Tetragonal K2SeCl4Br2 from first principles

This crystal was modelled from Rb2SeCl4Br2 (I4/m; itself a constructed crystal) by replacing Rb by K.

Method
PBEsol: plane-wave DFT (GPAW), gave the structure
HSE06: hybrid DFT (VASP), relaxed for itself
SevenNet-0: machine-learned potential, relaxed for itself

Computing times, on virtual CPUs of a shared Intel Xeon server
Method | k-points | One run
PBEsol (GPAW) | 5×5×5 | 2.9 min on 2 CPUs
r2SCAN (VASP) | 5×5×5 | not given
TM (VASP) | 5×5×5 | not given
DD-r2SCANH (VASP) | 3×3×3 | not given
HSE06 (VASP) | 3×3×3 | not given
SevenNet-0 | n/a | under 1 s on 1 CPU
One run is the wall time to compute the 9-atom cell from scratch, at fixed geometry with those k-points, plus any analysis of its bands, orbitals and charges, which differs between methods. One run of DD-r2SCANH (VASP) leaves out the run for its permittivity. Semilocal runs correct the energies, forces and stresses of HSE06 (VASP) for a coarse k-mesh, and a single run's time leaves them out.

A machine-learned potential finds that this structure, once disturbed, distorts and gains at least 8 meV per atom. The formation energy's elemental references include the Br2 molecule. The HSE06 k-mesh is coarse, which can put its gap about 0.05 eV off.

Structure
data_K2SeCl4Br2
_symmetry_space_group_name_H-M 'I4/mmm'
_symmetry_Int_Tables_number 139
_cell_length_a 7.041
_cell_length_b 7.041
_cell_length_c 10.06
_cell_angle_alpha 90
_cell_angle_beta 90
_cell_angle_gamma 90
loop_
_atom_site_label
_atom_site_fract_x
_atom_site_fract_y
_atom_site_fract_z
Cl1 0.2411 0.2411 0
Se1 0 0 0
Br1 0 0 0.2545
K1 0 0.5 0.25

Se has 2 Br at 2.56 and 4 Cl at 2.40 Å.

Stability
At 0 K, PBEsol finds it unstable, with imaginary vibration at the zone centre (down to 39i cm⁻¹).

Properties
Property | PBEsol | HSE06 | SevenNet-0
Band gap (eV) | 1.91 | 2.84 | n/a
Formation energy (eV/atom) | −1.151 | −1.060 | −1.141
Volume per atom (Å³) | 27.71 | 29.72 | 30.70
Harmonic-mean electron mass (m_e) | n/a | 0.493 | n/a
Harmonic-mean hole mass (m_e) | n/a | 1.37 | n/a
Highest TO phonon at Γ (cm⁻¹) | 276 | n/a | 267

In PBEsol the gap is indirect; the valence edge is mainly Br p and Cl p. Local-orbital PBEsol in the program SIESTA disagrees on the harmonic-mean electron mass, giving 0.360 m_e.